Relaxed structures: R-3m SmSI(0001) on I4/mcm SrS2(100)

8 cells of SmSI(0001) on 3 of SrS2(100), with [10-10] along [001]; the film is strained by +0.4% and −3.3% in the plane and +1.5% along its normal. The learned potential PET-MAD placed the film on the substrate, for up to three pairs of terminations. DFT then relaxed up to 6 Å on each side of the interface, with the rest of the substrate held and the rest of the film rigid, and the same atoms of each slab alone.

The interface (32 I, 104 S, 32 Sm and 36 Sr atoms), relaxed in r2SCAN+rVV10:
204
Lattice="0 7.6353 0 -18.3085 0 0 0 0 51.2" pbc="T T F"
S -17.416 0 6.531
S -11.313 0 6.531
S -5.211 0 6.531
S -13.091 3.818 6.531
S -6.989 3.818 6.531
S -0.886 3.818 6.531
Sr -15.255 1.91 7.427
Sr -9.152 1.91 7.427
Sr -3.05 1.91 7.427
Sr -15.252 5.727 7.426
Sr -9.149 5.727 7.426
Sr -3.046 5.727 7.426
S -12.866 0 7.962
S -6.763 0 7.962
S -0.66 0 7.962
S -17.642 3.82 7.966
S -11.539 3.82 7.966
S -5.436 3.82 7.966
S -15.957 0.002 9.648
S -9.854 0.002 9.648
S -3.752 0.002 9.648
S -14.554 3.818 9.649
S -8.451 3.818 9.649
S -2.348 3.818 9.649
Sr -18.305 1.909 10.345
Sr -12.202 1.909 10.345
Sr -6.099 1.909 10.345
Sr -12.205 5.726 10.346
Sr -6.103 5.726 10.346
Sr 0 5.726 10.346
S -14.477 0.003 11.151
S -8.374 0.003 11.151
S -2.271 0.003 11.151
S -16.034 3.819 11.151
S -9.931 3.819 11.151
S -3.828 3.819 11.151
S -17.565 0 12.682
S -11.462 0 12.682
S -5.359 0 12.682
S -12.949 3.818 12.682
S -6.846 3.818 12.682
S -0.743 3.818 12.682
Sr -15.257 1.909 13.425
Sr -9.154 1.909 13.425
Sr -3.051 1.909 13.425
Sr -15.257 5.727 13.425
Sr -9.154 5.727 13.425
Sr -3.051 5.727 13.425
S -12.949 0 14.168
S -6.846 0 14.168
S -0.743 0 14.168
S -17.565 3.818 14.168
S -11.462 3.818 14.168
S -5.359 3.818 14.168
S -16 0 15.733
S -9.898 0 15.733
S -3.795 0 15.733
S -14.514 3.818 15.733
S -8.411 3.818 15.733
S -2.308 3.818 15.733
Sr -12.206 1.909 16.476
Sr -6.103 1.909 16.476
Sr 0 1.909 16.476
Sr -12.206 5.727 16.476
Sr -6.103 5.727 16.476
Sr 0 5.727 16.476
S -14.514 0 17.22
S -8.411 0 17.22
S -2.308 0 17.22
S -16 3.818 17.22
S -9.898 3.818 17.22
S -3.795 3.818 17.22
S -11.438 0.001 18.743
S -5.337 0.004 18.743
S -12.973 3.814 18.743
S -6.871 3.818 18.744
S -0.769 3.822 18.741
S -17.54 7.631 18.741
Sr -15.254 5.721 19.549
Sr -3.056 5.732 19.55
Sr -15.259 1.904 19.553
Sr -9.154 1.91 19.552
Sr -3.051 1.914 19.555
Sr -9.154 5.728 19.561
S -12.9 0.004 20.263
S -6.796 0.005 20.266
S -17.612 3.825 20.258
S -11.512 3.814 20.264
S -5.41 3.815 20.265
S -0.696 7.628 20.258
S -9.874 0.018 21.901
S -3.767 0.016 21.898
S -14.542 3.798 21.895
S -8.438 3.806 21.902
S -2.333 3.85 21.894
S -15.976 7.602 21.893
Sr -12.214 1.913 22.488
Sr -6.094 1.907 22.49
Sr 0 1.909 22.456
Sr -12.206 5.73 22.47
Sr -6.106 5.724 22.474
Sr 0 5.726 22.484
S -2.185 0.068 23.295
S -16.121 3.752 23.296
S -3.913 3.846 23.295
S -10.022 3.863 23.298
S -14.399 7.606 23.297
S -8.289 7.604 23.295
I -0.046 1.92 26.118
I -6.868 5.67 26.133
I -11.554 5.781 26.131
I -4.7 1.828 26.167
I -13.71 1.992 26.181
I -2.297 5.678 26.233
I -16.116 5.796 26.231
I -9.224 1.914 26.255
Sm -6.94 3.147 28.22
Sm -16.053 3.236 28.201
Sm -11.481 3.192 28.227
Sm -2.353 3.191 28.211
Sm -13.812 7.043 28.211
Sm -9.213 7.037 28.206
Sm -4.609 6.973 28.213
Sm -0.053 6.983 28.23
S -11.506 0.602 29.016
S -6.906 0.562 29.016
S -2.342 0.608 28.999
S -16.089 0.654 29.003
S -4.646 4.39 29.008
S -0.055 4.394 29.02
S -13.772 4.457 29.008
S -9.199 4.455 28.998
S -16.075 3.251 31.058
S -11.497 3.251 31.058
S -6.92 3.251 31.058
S -2.343 3.251 31.058
S -13.786 7.069 31.058
S -9.209 7.069 31.058
S -4.632 7.069 31.058
S -0.054 7.069 31.058
Sm -16.074 0.671 31.857
Sm -11.497 0.671 31.857
Sm -6.92 0.671 31.857
Sm -2.343 0.671 31.857
Sm -13.786 4.489 31.857
Sm -9.208 4.489 31.857
Sm -4.631 4.489 31.857
Sm -0.054 4.489 31.857
I -13.786 1.959 33.886
I -9.209 1.959 33.886
I -4.632 1.959 33.886
I -0.054 1.959 33.886
I -16.074 5.776 33.886
I -11.497 5.776 33.886
I -6.92 5.776 33.886
I -2.343 5.776 33.886
I -16.074 3.197 37.23
I -11.497 3.197 37.23
I -6.92 3.197 37.23
I -2.343 3.197 37.23
I -13.786 7.014 37.23
I -9.208 7.014 37.23
I -4.631 7.014 37.23
I -0.054 7.014 37.23
Sm -16.074 0.666 39.259
Sm -11.497 0.666 39.259
Sm -6.92 0.666 39.259
Sm -2.343 0.666 39.259
Sm -13.786 4.484 39.259
Sm -9.208 4.484 39.259
Sm -4.631 4.484 39.259
Sm -0.054 4.484 39.259
S -13.786 1.904 40.058
S -9.208 1.904 40.058
S -4.631 1.904 40.058
S -0.054 1.904 40.058
S -16.074 5.721 40.058
S -11.497 5.721 40.058
S -6.92 5.721 40.058
S -2.343 5.721 40.058
S -16.07 0.728 42.058
S -11.493 0.728 42.058
S -6.916 0.728 42.058
S -2.339 0.728 42.058
S -13.782 4.545 42.058
S -9.205 4.545 42.058
S -4.628 4.545 42.058
S -0.051 4.545 42.058
Sm -13.783 1.964 42.81
Sm -9.206 1.964 42.81
Sm -4.629 1.964 42.81
Sm -0.052 1.964 42.81
Sm -16.072 5.782 42.81
Sm -11.495 5.782 42.81
Sm -6.918 5.782 42.81
Sm -2.34 5.782 42.81
I -16.071 3.257 44.782
I -11.494 3.257 44.782
I -6.917 3.257 44.782
I -2.34 3.257 44.782
I -13.783 7.074 44.782
I -9.205 7.074 44.782
I -4.628 7.074 44.782
I -0.051 7.074 44.782

The strained slab of R-3m SmSI(0001) alone (32 I, 32 S and 32 Sm atoms), relaxed in r2SCAN+rVV10:
96
Lattice="0 7.6353 0 -18.3085 0 0 0 0 32" pbc="T T F"
I -13.787 1.91 6.62
I -9.209 1.91 6.62
I -4.632 1.91 6.62
I -0.055 1.91 6.62
I -16.075 5.727 6.62
I -11.498 5.727 6.62
I -6.921 5.727 6.62
I -2.344 5.727 6.62
Sm -16.075 3.188 8.647
Sm -11.498 3.188 8.647
Sm -6.921 3.188 8.647
Sm -2.344 3.188 8.647
Sm -13.787 7.006 8.647
Sm -9.21 7.005 8.647
Sm -4.632 7.005 8.647
Sm -0.055 7.006 8.647
S -16.075 0.604 9.45
S -11.498 0.604 9.45
S -6.921 0.604 9.45
S -2.344 0.604 9.45
S -13.787 4.421 9.45
S -9.21 4.421 9.45
S -4.632 4.421 9.45
S -0.055 4.421 9.45
S -16.075 3.251 11.504
S -11.498 3.251 11.504
S -6.921 3.251 11.504
S -2.344 3.251 11.504
S -13.787 7.069 11.504
S -9.21 7.069 11.504
S -4.633 7.069 11.504
S -0.055 7.069 11.504
Sm -16.075 0.671 12.302
Sm -11.498 0.671 12.302
Sm -6.921 0.671 12.302
Sm -2.344 0.671 12.302
Sm -13.786 4.489 12.302
Sm -9.209 4.489 12.302
Sm -4.632 4.489 12.302
Sm -0.055 4.489 12.302
I -13.787 1.959 14.332
I -9.21 1.959 14.332
I -4.632 1.959 14.332
I -0.055 1.959 14.332
I -16.075 5.776 14.332
I -11.498 5.776 14.332
I -6.921 5.776 14.332
I -2.344 5.776 14.332
I -16.075 3.197 17.676
I -11.498 3.197 17.676
I -6.921 3.197 17.676
I -2.344 3.197 17.676
I -13.787 7.014 17.676
I -9.209 7.014 17.676
I -4.632 7.014 17.676
I -0.055 7.014 17.676
Sm -16.075 0.666 19.705
Sm -11.498 0.666 19.705
Sm -6.921 0.666 19.705
Sm -2.344 0.666 19.705
Sm -13.787 4.484 19.705
Sm -9.209 4.484 19.705
Sm -4.632 4.484 19.705
Sm -0.055 4.484 19.705
S -13.786 1.904 20.504
S -9.209 1.904 20.504
S -4.632 1.904 20.504
S -0.055 1.904 20.504
S -16.075 5.722 20.504
S -11.498 5.722 20.504
S -6.921 5.722 20.504
S -2.344 5.722 20.504
S -16.071 0.728 22.504
S -11.494 0.728 22.504
S -6.917 0.728 22.504
S -2.34 0.728 22.504
S -13.783 4.545 22.504
S -9.206 4.545 22.504
S -4.629 4.545 22.504
S -0.051 4.545 22.504
Sm -13.784 1.965 23.256
Sm -9.207 1.965 23.256
Sm -4.63 1.965 23.256
Sm -0.053 1.965 23.256
Sm -16.073 5.782 23.256
Sm -11.496 5.782 23.256
Sm -6.918 5.782 23.256
Sm -2.341 5.782 23.256
I -16.072 3.257 25.227
I -11.495 3.257 25.227
I -6.918 3.257 25.227
I -2.341 3.257 25.227
I -13.783 7.074 25.227
I -9.206 7.074 25.227
I -4.629 7.074 25.227
I -0.052 7.074 25.227
